Relaxed structures: InTc on amorphous HfO2

The learned potential PET-MAD made the oxide and the electrode by melting and quenching. DFT then relaxed the atoms toward forces of 0.1 eV/Å.

A periodic stack of oxide and electrode (Hf42In30O84Tc30), relaxed in r2SCAN:
186
Lattice="10.5 0 0 0 10.5 0 0 0 27.5102" pbc="T T T"
Hf 3.951 5.838 0.014
O 8.945 3.285 0.129
Hf 5.473 0.336 0.285
O 6.959 9.384 0.813
O 1.259 2.397 0.946
Hf 6.91 7.234 0.913
O 0.186 7.929 1.114
O 5.583 5.823 1.437
O 9.026 0.95 1.573
O 3.393 4.484 1.576
O 0.627 4.881 1.559
O 3.214 7.061 1.611
O 4.547 9.703 1.716
O 1.847 10.157 1.687
Hf 10.29 9.806 1.953
O 6.001 1.308 2.089
O 8.497 6.612 2.188
Hf 1.929 3.475 2.538
Hf 10.445 6.446 2.519
Hf 3.1 8.836 2.727
O 6.45 7.839 2.857
Hf 6.757 9.839 2.902
Hf 4.313 5.675 2.984
O 8.781 9.037 3.064
Hf 9.064 2.078 3.343
O 2.914 1.903 3.415
O 1.142 7.854 3.497
O 0.005 0.462 3.643
Hf 4.904 1.901 3.66
O 0.283 3.227 3.71
O 5.209 3.956 3.721
O 2.556 4.91 4.025
O 7.799 0.764 4.127
O 7.945 3.558 4.135
O 4.082 7.442 4.06
Hf 8.015 7.301 4.208
O 5.166 10.438 4.204
O 9.597 5.842 4.334
O 2.425 9.8 4.557
Hf 1.406 1.157 5.023
O 7.186 9.049 5.049
O 6.444 6.228 5.084
O 9.651 8.24 5.445
Hf 1.216 8.373 5.449
O 9.804 1.933 5.505
Hf 6.345 4.109 5.485
Hf 9.615 4.092 5.518
Hf 9.071 10.239 5.467
O 5.671 2.105 5.59
Hf 4.599 7.132 5.946
O 2.379 2.626 5.963
Hf 2.497 4.586 5.993
Hf 6.001 10.41 6.069
O 2.557 7.013 6.228
O 0.577 10.212 6.227
O 4.518 5.05 6.36
O 0.637 4.794 6.525
O 7.976 4.256 6.657
O 5.007 8.855 6.755
O 7.799 0.179 6.925
In 7.743 3.568 8.988
In 7.497 0.57 9.176
In 1.814 0.932 9.589
In 4.594 0.079 9.774
In 10.283 3.782 10.323
In 9.648 9.754 10.546
In 6.815 5.678 10.721
In 6.181 8.413 10.91
In 5.529 2.605 11.129
In 2.591 8.919 11.355
In 2.349 3.379 11.495
In 0.929 6.373 11.485
In 8.477 1.703 11.987
Tc 8.727 7.452 12.062
Tc 0.939 0.7 12.189
In 4.245 5.927 12.265
Tc 3.642 1.025 12.47
Tc 8.831 5.122 12.625
Tc 7.612 9.626 12.945
Tc 0.094 8.808 13.065
Tc 6.474 4.274 13.245
Tc 4.84 9.421 13.248
Tc 10.432 3.217 13.256
Tc 4.25 3.138 13.68
Tc 6.489 7.112 13.66
Tc 6.357 1.352 13.771
Tc 2.503 7.561 13.87
Tc 2.276 4.853 14.035
Tc 2.245 10.012 14.12
Tc 1.899 2.132 14.194
Tc 0.071 6.127 14.16
In 9.743 0.528 14.608
Tc 8.309 2.953 14.574
Tc 8.639 8.039 14.671
Tc 7.796 5.433 15.083
Tc 4.744 5.653 15.068
Tc 6.591 9.595 15.218
Tc 4.407 8.107 15.338
Tc 0.579 8.457 15.502
In 4.313 0.805 15.588
Tc 5.923 3.425 15.679
In 0.329 3.769 15.889
Tc 3.256 3.366 16.134
Tc 2.3 6.122 16.14
Tc 1.543 0.917 16.284
Tc 7.158 1.275 16.412
In 9.841 6.36 16.895
In 6.645 7.189 16.9
In 8.902 9.562 17.093
In 2.597 9.013 17.246
In 7.947 3.986 17.563
In 9.73 1.718 17.653
In 4.643 5.045 17.849
In 5.588 9.831 17.945
Tc 5.496 2.322 18.073
In 1.698 4.217 18.399
In 2.987 1.478 18.463
In 1.128 7.21 19.131
In 4.302 7.492 19.322
In 8.535 7.809 19.262
O 6.25 2.239 20.096
O 8.699 0.238 20.657
Hf 4.504 2.948 20.918
O 6.128 9.391 21.101
Hf 6.857 0.702 21.204
O 0.369 5.476 21.233
O 3.261 4.609 21.338
O 7.922 7.016 21.259
Hf 1.378 3.778 21.433
O 5.088 6.969 21.399
O 2.722 2.117 21.48
Hf 10.281 0.279 21.756
O 0.027 2.278 21.931
O 1.714 10.103 21.925
O 4.997 1.25 22.213
O 5.646 4.228 22.218
Hf 9.441 6.234 22.296
Hf 6.528 7.986 22.407
O 10.06 8.669 22.435
Hf 4.25 5.777 22.726
Hf 3.228 0.674 22.873
O 7.476 1.736 22.882
O 8.889 4.359 22.917
Hf 1.533 8.394 23.112
O 2.478 6.628 23.194
Hf 7.076 3.62 23.409
O 1.28 3.838 23.503
O 7.257 9.694 23.511
O 9.89 0.549 23.684
O 3.313 9.293 23.758
O 8.168 7.232 23.871
Hf 10.142 2.643 24.038
O 0.114 6.53 23.976
O 5.204 7.329 23.971
O 3.71 4.653 24.402
Hf 9.143 9.083 24.377
O 2.929 1.65 24.527
Hf 6.873 0.799 24.763
O 5.767 2.63 24.821
Hf 1.693 5.398 24.791
O 0.751 8.971 24.814
O 7.28 4.882 24.966
O 8.322 2.463 25.131
O 10.153 4.324 25.329
Hf 4.261 8.422 25.447
Hf 8.975 6.108 25.478
Hf 3.914 3.034 25.619
O 8.358 10.392 25.747
O 5.412 10.124 25.77
O 2.787 6.93 26.014
O 0.368 1.964 26.086
O 9.328 7.992 26.114
O 2.345 4.198 26.477
Hf 7.115 3.798 26.629
O 0.46 6.082 26.601
O 2.635 9.416 26.649
Hf 0.882 8.11 26.714
O 5.143 4.227 26.889
O 5.254 7.378 26.947
Hf 9.082 1.261 27.04
O 6.903 1.628 27.01
O 3.811 1.519 27.227
Hf 0.382 3.931 27.246
O 7.841 5.77 27.186
Hf 1.929 0.683 27.364
O 0.038 10.208 27.384

A periodic stack of oxide and electrode (Hf42In30O84Tc30), relaxed in r2SCAN:
186
Lattice="10.5 0 0 0 10.5 0 0 0 27.2246" pbc="T T T"
O 0.7 0.77 0.051
O 6.599 8.757 0.087
Hf 5.361 3.028 0.252
O 9.25 7.958 0.381
Hf 7.621 10.492 0.365
O 4.58 1.121 0.534
O 7.15 1.907 0.74
Hf 2.469 7.317 0.948
O 1.007 5.591 0.967
O 3.793 8.942 1.066
O 3.766 3.343 1.515
O 9.248 10.333 1.631
O 2.286 0.802 1.799
O 9.503 3.055 1.813
O 6.921 6.747 1.796
Hf 5.5 8.247 1.833
O 4.134 6.506 1.904
Hf 0.268 1.267 1.977
O 6.076 3.98 1.97
O 1.281 8.29 2.151
O 6.622 9.92 2.209
Hf 9.858 8.352 2.374
Hf 4.015 1.46 2.533
Hf 0.14 4.687 2.606
Hf 7.558 2.776 2.671
O 9.368 6.326 2.675
Hf 4.166 4.752 2.908
O 0.969 2.809 3.243
O 2.178 5.181 3.369
O 5.995 1.56 3.494
O 0.412 0.08 3.693
Hf 7.471 6.421 3.76
O 3.629 0.013 3.908
O 8.118 4.362 3.881
O 5.837 8.016 3.95
O 8.386 8.465 3.869
O 8.523 1.369 3.951
O 3.635 2.83 4.085
Hf 7.158 10.304 4.166
O 5.51 5.249 4.37
O 0.412 7.94 4.407
O 0.207 4.901 4.758
O 3.016 7.802 4.799
Hf 1.944 9.606 4.811
Hf 1.779 3.279 5.005
Hf 1.644 6.339 5.229
Hf 10.003 0.862 5.38
O 1.967 1.359 5.564
O 8.443 6.463 5.563
O 5.777 10.248 5.62
Hf 4.157 1.115 5.686
Hf 4.747 8.362 5.678
O 8.521 10.055 5.817
Hf 8.816 4.364 5.86
O 2.846 4.853 5.931
Hf 9.574 8.209 5.886
O 10.092 2.754 5.982
O 0.482 9.769 6.229
Hf 5.114 4.716 6.321
O 3.391 9.8 6.384
O 7.006 4.165 6.518
O 4.554 2.759 6.645
O 5.072 6.759 6.698
O 0.542 6.951 6.756
In 9.923 5.655 8.295
In 1.116 3.288 9.209
In 9.232 8.208 9.521
In 5.1 5.269 9.786
In 7.951 3.174 10.122
In 6.584 9.38 10.149
In 9.704 0.43 10.326
In 3.741 9.525 10.388
In 2.589 6.914 10.574
In 10.336 5.662 11.145
In 2.218 1.208 11.271
In 5.381 2.716 11.482
In 7.272 6.574 11.629
Tc 10.282 2.73 11.864
In 2.677 4.161 11.915
Tc 0.484 8.536 11.971
Tc 8.395 9.128 12.248
Tc 8.271 1.48 12.705
Tc 8.336 4.312 12.771
In 4.566 6.931 12.862
Tc 10.446 0.209 13.037
In 5.851 10.169 12.991
Tc 1.728 6.455 13.302
Tc 9.679 7.032 13.527
In 2.737 9.688 13.502
Tc 3.874 2.029 13.721
Tc 0.092 4.413 13.712
Tc 1.475 2.245 13.953
In 6.41 3.025 14.28
Tc 7.217 7.47 14.383
Tc 2.764 4.267 14.835
In 8.478 9.935 14.921
Tc 0.679 8.487 15.007
Tc 8.908 2.186 15.061
Tc 5.161 8.505 15.248
Tc 0.531 0.583 15.434
Tc 8.552 5.094 15.351
Tc 2.992 7.156 15.359
Tc 4.534 0.505 15.468
In 5.372 5.48 15.612
Tc 0.583 5.932 15.726
Tc 0.412 3.524 16.135
Tc 9.016 7.496 16.144
Tc 2.692 9.619 16.356
Tc 6.928 1.146 16.512
Tc 5.081 2.853 16.633
In 2.505 2.007 16.898
Tc 7.485 3.682 17.002
Tc 6.628 9.2 16.958
Tc 2.807 5.059 17.088
Tc 1.435 7.507 17.447
In 10.053 9.528 17.775
In 9.418 1.85 17.875
In 4.31 7.485 17.915
In 7.207 6.554 18
In 9.982 5.445 18.2
In 4.824 0.503 18.353
In 5.091 4.54 18.821
In 2.345 9.476 19.138
In 1.977 4.293 19.524
O 9.251 1.988 20.162
O 6.932 9.807 20.458
Hf 8.426 4.46 20.568
O 4.831 1.714 20.706
O 1.782 2.47 20.69
Hf 7.574 1.086 20.977
O 4.805 4.606 21.078
O 7.113 3.102 21.236
O 4.782 7.456 21.159
Hf 3.095 0.967 21.374
O 2.095 5.409 21.413
O 7.741 6.005 21.442
O 1.002 0.153 21.661
Hf 0.11 2.05 21.731
O 10.099 4.134 21.655
Hf 5.543 9.167 21.756
O 9.988 7.252 22.034
Hf 3.836 6.076 22.156
Hf 5.32 3.035 22.293
O 3.799 9.87 22.264
O 8.917 1.003 22.549
O 6.36 0.759 22.631
Hf 0.458 8.991 22.647
Hf 0.574 5.701 22.734
O 1.915 7.556 22.949
O 3.614 2.084 23
Hf 8.138 7.038 23.182
O 6.478 8.422 23.364
O 4.22 4.452 23.505
O 0.922 2.227 23.605
O 9.183 8.884 23.653
O 9.268 5.378 23.822
O 6.638 2.881 24.073
O 6.721 5.614 24.068
O 4.215 7.013 24.128
Hf 7.612 1.082 24.202
O 1.664 4.886 24.245
Hf 2.692 3.072 24.514
O 0.94 9.645 24.508
Hf 2.47 7.929 24.946
O 8.987 2.461 25.001
Hf 8.038 4.241 24.956
O 0.434 7.039 25.081
Hf 5.029 5.38 25.184
Hf 5.773 8.647 25.329
O 8.012 7.626 25.373
Hf 0.286 1.47 25.45
O 6.549 0.051 25.568
O 2.498 1.314 25.56
O 3.898 9.293 25.57
Hf 9.848 8.665 25.663
O 9.072 0.085 25.915
O 4.126 3.67 25.962
O 0.923 3.312 26.078
Hf 0.714 5.278 26.181
O 2.682 6.358 26.307
O 5.627 6.872 26.405
O 6.599 4.513 26.468
O 9.116 5.246 26.507
O 1.646 8.728 26.773
Hf 2.759 0.036 27.105
Hf 7.653 6.613 27.111

A periodic stack of oxide and electrode (Hf42In30O84Tc30), relaxed in r2SCAN:
186
Lattice="10.5 0 0 0 10.5 0 0 0 27.2208" pbc="T T T"
Hf 0.661 4.282 0.234
O 7.332 2.954 0.485
Hf 5.777 9.469 0.656
O 6.907 5.53 0.965
O 9.518 5.97 0.979
O 4.261 2.615 1.059
O 9.851 3.011 1.103
O 1.558 6.015 1.125
O 1.8 8.682 1.336
O 3.467 0.046 1.411
Hf 9.79 0.681 1.367
O 4.173 5.95 1.429
O 7.163 8.001 1.541
O 9.6 9.116 1.537
Hf 6.099 1.843 1.613
O 1.978 3.602 1.675
O 7.097 0.022 1.928
Hf 8.283 4.226 1.943
Hf 0.222 7.479 1.986
O 4.839 8.473 2.224
O 0.958 0.953 2.478
Hf 5.889 6.563 2.468
Hf 2.92 1.95 2.607
Hf 2.744 5.231 2.84
Hf 3.115 9.121 2.928
O 7.577 2.558 2.986
Hf 7.949 9.143 3.25
O 4.951 1.352 3.284
O 7.035 5.152 3.397
O 1.845 7.406 3.397
O 9.265 0.312 3.518
O 9.549 4.647 3.558
O 9.414 7.535 3.61
O 3.623 3.608 3.679
O 4.35 6.27 3.897
O 2.807 0.292 4.034
O 6.846 7.626 4.126
Hf 0.617 0.613 4.491
O 1.453 2.533 4.516
O 1.632 5.17 4.556
O 6.989 10.427 4.707
Hf 7.923 1.747 4.766
Hf 8.239 6.055 4.767
O 4.48 8.995 5.003
Hf 4.88 0.542 5.082
O 0.798 9.217 5.171
Hf 10.455 3.944 5.322
Hf 1.167 7.213 5.345
O 9.782 1.874 5.532
Hf 4.772 7.033 5.609
Hf 2.962 3.491 5.699
O 8.257 4.011 5.749
O 6.266 2.192 5.812
O 10.036 6.065 5.881
O 3.687 1.738 6.149
O 4.533 4.665 6.233
O 6.661 6.102 6.168
O 2.885 7.072 6.271
Hf 6.381 4.104 6.69
O 1.322 3.917 6.873
In 0.88 4.91 8.945
In 6.792 2.106 9.316
In 0.758 0.32 9.397
In 5.634 5.254 9.432
In 3.647 0.099 9.856
In 8.521 9.951 9.978
In 9.986 2.888 10.621
In 9.671 6.9 10.67
In 2.86 6.591 10.754
In 6.808 7.889 11.169
Tc 5.951 0.177 11.293
In 4.6 2.814 11.465
In 7.383 4.029 11.811
Tc 1.976 1.523 11.92
In 1.626 9.074 11.896
Tc 5.241 5.817 12.05
Tc 7.868 1.348 12.105
In 1.844 4.21 12.129
Tc 10.085 0.428 12.214
Tc 4.396 8.322 12.587
Tc 3.792 0.348 12.893
Tc 9.624 5.225 12.94
Tc 9.021 8.682 12.902
Tc 0.871 6.775 13.225
Tc 9.992 2.867 13.563
Tc 7.427 6.171 13.634
Tc 6.392 9.488 13.583
Tc 3.335 5.957 13.831
Tc 6.037 1.617 13.882
Tc 5.449 4.329 14.098
Tc 3.505 2.684 14.171
Tc 2.798 8.812 14.445
In 1.268 0.778 14.551
In 8.676 0.519 14.736
Tc 7.821 3.527 14.661
Tc 0.022 8.582 14.844
Tc 1.465 4.375 14.872
Tc 7.892 8.154 15.229
In 5.073 7.599 15.366
Tc 4.048 0.296 15.46
In 9.464 5.89 15.636
Tc 1.618 6.729 15.744
Tc 10.281 2.813 15.978
Tc 6.681 5.381 16.082
Tc 3.834 4.933 16.164
Tc 6.313 10.264 16.179
Tc 2.473 2.48 16.459
In 5.42 2.597 16.551
In 1.906 9.645 17.05
Tc 0.964 4.704 17.309
In 8.136 1.484 17.491
In 9.472 9.383 17.507
In 6.824 8.034 17.852
In 8.722 4.3 17.98
In 3.249 7.031 17.986
In 4.544 10.103 18.431
In 0.709 1.688 18.484
In 0.062 6.95 18.453
In 3.071 3.914 18.718
In 5.989 5.477 18.763
O 4.009 4.336 20.563
O 0.447 2.407 20.651
O 8.901 4.306 20.758
O 0.755 6.398 20.763
O 6.351 5.58 20.912
O 10.36 10.073 21.027
Hf 0.344 4.445 21.056
O 4.419 7.502 21.138
O 5.893 2.479 21.346
O 8.428 7.851 21.288
Hf 10.366 8.125 21.352
Hf 3.785 9.422 21.357
O 5.813 9.665 21.754
O 3.006 0.841 21.854
Hf 7.329 3.943 21.858
Hf 6.619 7.42 21.873
O 8.305 1.796 21.985
Hf 3.97 2.791 22.031
Hf 3.743 5.799 22.048
O 1.979 8.628 22.018
Hf 10.179 1.175 22.067
O 2.203 4.13 22.18
Hf 6.54 0.88 22.57
O 4.846 4.382 22.991
O 10.344 4.675 23.077
O 7.615 5.707 23.077
O 4.838 1.37 23.406
O 5.228 6.745 23.382
O 10.392 7.587 23.368
O 0.937 1.881 23.613
O 2.474 6.167 23.696
O 7.08 8.405 23.779
O 3.789 9.19 23.817
O 9.612 0.033 23.887
O 7.079 3.297 23.868
Hf 2.897 0.798 23.977
Hf 1.773 8.097 23.992
O 3.145 2.879 24.21
Hf 1.534 4.203 24.228
Hf 9.317 6.038 24.325
O 7.02 0.509 24.514
Hf 6.056 5.022 24.54
Hf 5.292 8.203 24.822
O 1.521 10.022 24.854
Hf 8.36 9.487 25.024
Hf 10.463 1.303 25.424
O 9.115 2.695 25.404
O 0.194 5.222 25.562
O 7.734 5.611 25.625
Hf 7.228 2.184 25.744
O 9.225 7.724 25.7
O 5.459 3.479 25.791
O 4.98 6.403 25.805
O 3.363 0.912 25.98
O 1.998 7.811 26.018
O 1.3 2.856 26.068
O 2.763 4.767 26.222
O 6.797 8.6 26.322
Hf 3.655 2.877 26.364
O 8.808 0.372 26.534
O 4.245 8.713 26.671
Hf 2.377 9.788 26.912
Hf 3.285 6.54 26.953
O 5.943 0.824 27.053
O 0.739 0.482 27.196
Hf 7.987 6.906 27.168

A periodic stack of oxide and electrode (Hf42In30O84Tc30), relaxed in r2SCAN:
186
Lattice="10.5 0 0 0 10.5 0 0 0 27.0913" pbc="T T T"
O 8.704 9.226 0.103
O 4.411 1.241 0.208
Hf 5.306 5.244 0.173
Hf 2.852 2.781 0.406
Hf 3.1 7.938 0.404
Hf 7.044 8.023 0.631
O 0.899 2.257 0.705
O 6.853 0.627 1.005
O 8.7 3.744 1.022
O 8.873 6.941 1.101
O 1.288 7.259 1.286
O 5.114 8.607 1.261
O 2.827 9.677 1.449
O 3.795 6.353 1.593
Hf 6.973 2.675 1.652
O 5.133 3.73 1.664
O 0.349 10.326 1.715
Hf 4.764 0.119 1.821
O 6.5 6.223 1.763
O 2.555 4.123 1.95
Hf 8.823 10.394 1.973
Hf 8.664 5.372 2.295
O 3.069 1.619 2.362
O 7.484 8.9 2.479
Hf 1.835 5.927 2.679
O 0.026 4.728 2.842
O 8.361 1.585 2.882
Hf 1.846 0.146 3.137
O 5.589 1.691 3.096
O 7.379 4.038 3.132
Hf 5.098 6.53 3.241
Hf 3.937 3.296 3.379
O 4.071 10.157 3.779
O 9.336 9.869 3.942
O 0.794 1.615 4.045
O 3.195 6.975 3.991
O 8.341 6.435 4.085
O 5.242 4.859 4.302
O 0.699 6.686 4.325
Hf 0.493 3.517 4.42
O 2.375 4.487 4.39
Hf 7.714 8.564 4.442
O 5.688 7.927 4.54
Hf 8.638 1.176 4.949
O 1.806 9.47 4.931
O 9.075 3.233 4.957
Hf 5.255 0.969 5.127
O 3.898 2.36 5.116
Hf 7.136 4.134 5.133
O 7.053 10.345 5.053
Hf 3.808 8.71 5.337
O 6.802 2.276 5.7
Hf 2.009 6.118 5.753
Hf 9.539 6.248 5.835
O 8.944 8.208 6.027
O 0.471 4.715 6.107
Hf 0.221 9.266 6.23
O 9.79 0.487 6.377
O 4.575 10.106 6.43
O 7.935 5.282 6.485
O 3.407 7.253 6.642
O 0.624 7.226 6.814
In 7.185 1.535 8.8
In 1.142 9.344 9.114
In 3.441 7.436 9.204
In 4.932 10.032 9.265
In 3.876 2.255 9.485
In 8.851 9.686 9.871
In 8.718 3.688 10.154
In 1.865 3.855 10.694
In 5.884 3.595 10.96
In 5.566 6.326 11.079
In 8.674 6.734 11.129
Tc 6.658 8.844 11.14
In 2.347 0.621 11.425
In 1.274 6.701 11.476
Tc 0.303 9.223 11.801
In 6.196 0.841 12.141
In 10.118 1.443 12.254
Tc 10.175 4.371 12.29
In 4.245 8.584 12.398
Tc 4 2.651 12.81
Tc 8.425 9.612 12.771
Tc 7.819 3.123 12.945
Tc 1.693 2.951 13.448
In 3.291 5.397 13.459
Tc 7.006 7.462 13.459
Tc 5.954 4.804 13.629
Tc 9.816 7.498 13.625
Tc 1.927 8.049 13.898
Tc 8.414 5.405 13.986
In 3.142 0.223 14.207
Tc 8.373 1.041 14.488
Tc 0.729 5.437 14.481
Tc 0.159 9.8 14.472
Tc 6.078 9.886 14.577
Tc 5.572 1.97 14.681
Tc 9.784 3.283 14.741
In 4.587 7.71 15.23
Tc 0.731 1.462 15.298
Tc 8.266 8.827 15.253
Tc 7.346 3.502 15.547
In 3.214 2.787 15.733
Tc 4.958 5.028 15.933
Tc 7.015 6.329 15.95
Tc 0.134 7.585 15.972
Tc 2.501 6.239 16.164
Tc 9.378 5.323 16.458
Tc 4.461 0.403 16.607
Tc 7.109 0.84 16.598
Tc 0.982 3.998 16.604
In 2.271 9.162 16.71
In 9.695 10.179 17.176
Tc 5.441 2.745 17.333
In 6.288 8.802 17.383
In 9.213 2.601 17.519
In 1.989 1.486 18.222
In 6.957 4.806 18.235
In 8.698 7.435 18.217
In 3.401 4.419 18.28
In 0.904 6.134 18.402
In 5.567 0.687 19.11
O 9.02 2.313 19.653
O 10.418 9.658 20.288
Hf 10.271 1.032 20.648
O 7.493 4.755 20.761
Hf 7.415 2.816 20.914
O 1.245 6.598 20.904
O 5.423 2.724 21.066
O 3.288 8.805 21.231
O 5.821 10.365 21.209
O 5.347 6.549 21.268
Hf 10.228 7.961 21.309
O 2.892 4.821 21.452
Hf 3.465 6.863 21.54
O 8.181 8.296 21.545
O 8.445 0.859 21.667
O 2.866 1.556 21.736
Hf 7.247 6.396 21.949
O 10.025 3.318 22.096
Hf 0.829 4.835 22.078
Hf 3.973 10.398 22.097
Hf 3.973 3.276 22.253
O 9.471 6.112 22.255
O 0.378 0.98 22.591
Hf 7.176 9.738 22.57
O 7.34 2.678 22.978
O 0.562 8.47 22.968
O 6.592 7.84 23.375
Hf 9.221 1.912 23.463
O 2.121 3.572 23.483
O 3.383 7.112 23.571
O 7.358 5.354 23.733
O 5.274 9.87 23.704
O 2.662 10.15 23.738
Hf 1.88 1.584 23.822
O 4.803 4.366 23.786
O 4.075 1.793 23.852
O 0.848 5.607 23.891
O 8.274 0.119 24.155
Hf 9.291 5.692 24.372
Hf 1.869 8.396 24.386
Hf 6.507 3.606 24.584
O 8.856 3.509 24.892
Hf 5.323 7.84 24.913
O 0.142 1.719 25.046
O 9.302 7.502 25.034
Hf 2.687 5.13 25.055
Hf 4.429 0.504 25.342
O 6.274 1.583 25.362
O 3.691 8.98 25.76
O 2.427 1.179 25.881
O 1.762 6.908 25.894
O 4.135 6.452 26.02
O 0.849 9.181 26.038
Hf 7.629 0.275 26.066
O 6.266 9.302 26.064
O 1.534 3.987 26.21
O 6.51 6.747 26.249
O 3.951 3.997 26.309
O 9.935 5.426 26.345
Hf 10.056 3.407 26.61
O 6.632 3.942 26.593
Hf 0.622 0.523 26.817
Hf 10.262 7.434 26.77
O 9.174 1.24 27.037

A periodic stack of oxide and electrode (Hf42In30O84Tc30), relaxed in r2SCAN:
186
Lattice="10.5 0 0 0 10.5 0 0 0 27.2864" pbc="T T T"
Hf 5.859 4.169 0.121
Hf 1.194 1.571 0.162
Hf 10.43 8.776 0.438
O 9.753 2.272 0.667
O 7.954 5.321 0.693
Hf 7.844 1.381 0.8
O 1.29 10.244 1.061
O 5.769 2.239 1.171
O 0.11 4.751 1.244
O 9.109 10.087 1.29
O 1.501 7.835 1.45
O 2.435 5.536 1.75
O 4.03 9.865 1.68
O 6.939 7.475 1.779
O 9.614 7.579 1.944
O 6.792 10.368 1.942
O 1.412 2.419 2.09
O 5.758 4.793 2.082
O 7.941 2.952 2.285
Hf 9.951 3.281 2.594
Hf 0.797 6.237 2.634
Hf 7.541 5.655 2.709
Hf 8.147 8.877 2.721
Hf 2.303 9.265 2.676
Hf 5.761 3.027 3.097
O 4.145 1.561 3.187
Hf 5.327 10.443 3.277
O 9.442 5.155 3.433
O 1.547 0.314 3.773
Hf 2.432 2.403 3.782
O 1.252 4.228 3.969
O 7.941 7.071 4.127
O 1.456 7.767 4.058
O 3.93 9.167 4.112
O 6.51 1.549 4.327
O 9.552 2.198 4.268
O 4.134 3.698 4.337
O 9.139 9.729 4.31
O 7.064 4.336 4.397
O 6.529 9.197 4.426
Hf 0.022 0.587 5.097
O 1.426 2.155 5.579
Hf 7.736 2.68 5.582
Hf 8.68 6.006 5.649
O 5.172 6.337 5.612
Hf 4.81 8.251 5.712
Hf 0.865 4.123 5.913
O 0.207 6.115 5.853
Hf 7.864 9.448 6
Hf 4.601 4.52 6.063
Hf 1.234 7.901 6.115
O 9.238 4.007 6.228
O 8.591 0.874 6.372
O 0.485 9.656 6.401
O 2.673 4.548 6.604
O 8.679 7.767 6.587
O 3.085 8.118 6.606
O 6.142 3.328 6.7
O 6.053 9.224 6.964
In 6.935 5.223 8.396
In 9.048 0.859 8.851
In 1.468 1.367 9.1
In 6.452 10.156 9.153
In 1.145 6.832 9.409
In 4.084 5.552 9.751
In 4.56 2.125 9.906
In 9.002 3.59 9.886
In 8.891 7.592 10.28
In 6.101 7.714 10.739
In 0.125 9.97 11.01
In 6.414 4.267 11.271
In 2.86 8.626 11.395
In 0.958 3.218 11.462
Tc 2.714 0.952 11.627
Tc 10.002 5.536 11.69
Tc 5.111 10.388 11.658
In 7.426 1.479 11.805
Tc 2.074 5.903 11.95
Tc 3.573 3.895 12.055
Tc 4.883 6.189 12.692
Tc 7.954 6.207 12.841
Tc 0.179 7.77 12.888
In 8.119 9.265 13.015
Tc 9.945 1.373 13.141
Tc 4.793 2.049 13.081
Tc 8.793 3.71 13.154
Tc 5.179 8.621 13.343
Tc 1.301 10.102 13.655
Tc 2.146 2.126 13.827
Tc 2.777 7.541 13.982
Tc 5.986 4.356 14.095
Tc 3.68 10.46 14.138
In 0.502 5.284 14.274
Tc 3.345 4.787 14.381
Tc 6.415 6.968 14.787
In 7.311 1.918 14.947
Tc 9.116 7.431 14.922
Tc 9.706 0.144 15.21
Tc 10.265 2.712 15.325
Tc 8.111 4.944 15.345
Tc 4.225 2.622 15.446
Tc 0.922 8.405 15.553
Tc 1.758 0.671 15.948
In 7.019 9.509 15.854
Tc 4.351 8.166 15.969
Tc 1.847 3.68 16.156
Tc 5.114 5.539 16.236
Tc 2.536 6.38 16.304
In 4.546 0.277 16.879
In 10.375 5.844 17.096
In 5.922 3.213 17.578
In 7.364 6.695 17.568
In 9.416 8.819 17.553
In 8.693 3.402 17.68
In 10.195 1.067 17.868
In 2.238 8.866 17.93
In 2.49 1.987 18.331
In 3.203 4.777 18.437
In 4.69 7.208 18.892
O 7.18 5.008 20.172
O 1.778 8.935 20.169
O 2.466 1.945 20.697
O 10.252 6.272 20.823
O 8.685 8.437 20.942
O 7.285 1.253 21.119
Hf 8.093 6.501 21.073
Hf 7.346 3.273 21.151
Hf 0.191 8.231 21.191
Hf 1.948 0.168 21.306
O 9.281 3.627 21.313
O 5.107 2.807 21.367
O 10.361 10.28 21.356
O 6.356 9.502 21.732
O 3.866 10.023 21.691
O 2.295 5.107 21.862
Hf 5.408 0.854 22.145
Hf 3.209 3.229 22.135
Hf 8.364 10.243 22.097
Hf 0.13 4.748 22.177
O 6.484 6.806 22.211
Hf 4.977 8.23 22.378
O 1.116 3.008 22.808
O 8.76 5.965 22.953
O 7.186 3.663 23.108
O 0.535 8.165 23.151
O 1.592 0.356 23.273
O 9.118 1.213 23.374
O 4.004 1.747 23.435
O 3.082 8.005 23.551
O 6.76 0.672 23.675
Hf 2.659 5.95 23.761
O 4.788 6.287 23.835
O 8.531 8.976 23.75
O 0.65 5.669 23.936
Hf 6.812 5.577 23.956
O 3.279 4.068 24.062
O 5.312 9.098 24.112
Hf 0.229 1.835 24.169
Hf 1.797 9.329 24.556
Hf 7.483 2.296 24.84
Hf 9.808 7.075 24.757
O 9.391 3.136 25.015
O 6.746 7.39 25.03
Hf 7.165 9.547 25.059
O 5.88 3.812 25.18
Hf 4.107 2.671 25.322
O 8.3 5.621 25.483
Hf 4.622 7.593 25.498
O 0.728 0.577 25.696
O 2.873 6.392 25.783
O 0.592 8.386 25.758
O 5.502 1.259 25.851
O 3.345 9.266 25.957
O 7.98 0.64 26.123
O 1.136 3.416 26.429
O 0.127 5.983 26.4
O 8.726 8.288 26.414
O 3.104 1.441 26.717
Hf 9.493 4.301 26.743
O 5.875 8.943 26.729
O 7.584 3.096 26.806
O 5.492 6.144 26.804
O 3.863 3.976 26.95
Hf 7.286 7.048 27.085
Hf 4.484 10.479 27.083
Hf 2.054 5.112 27.171
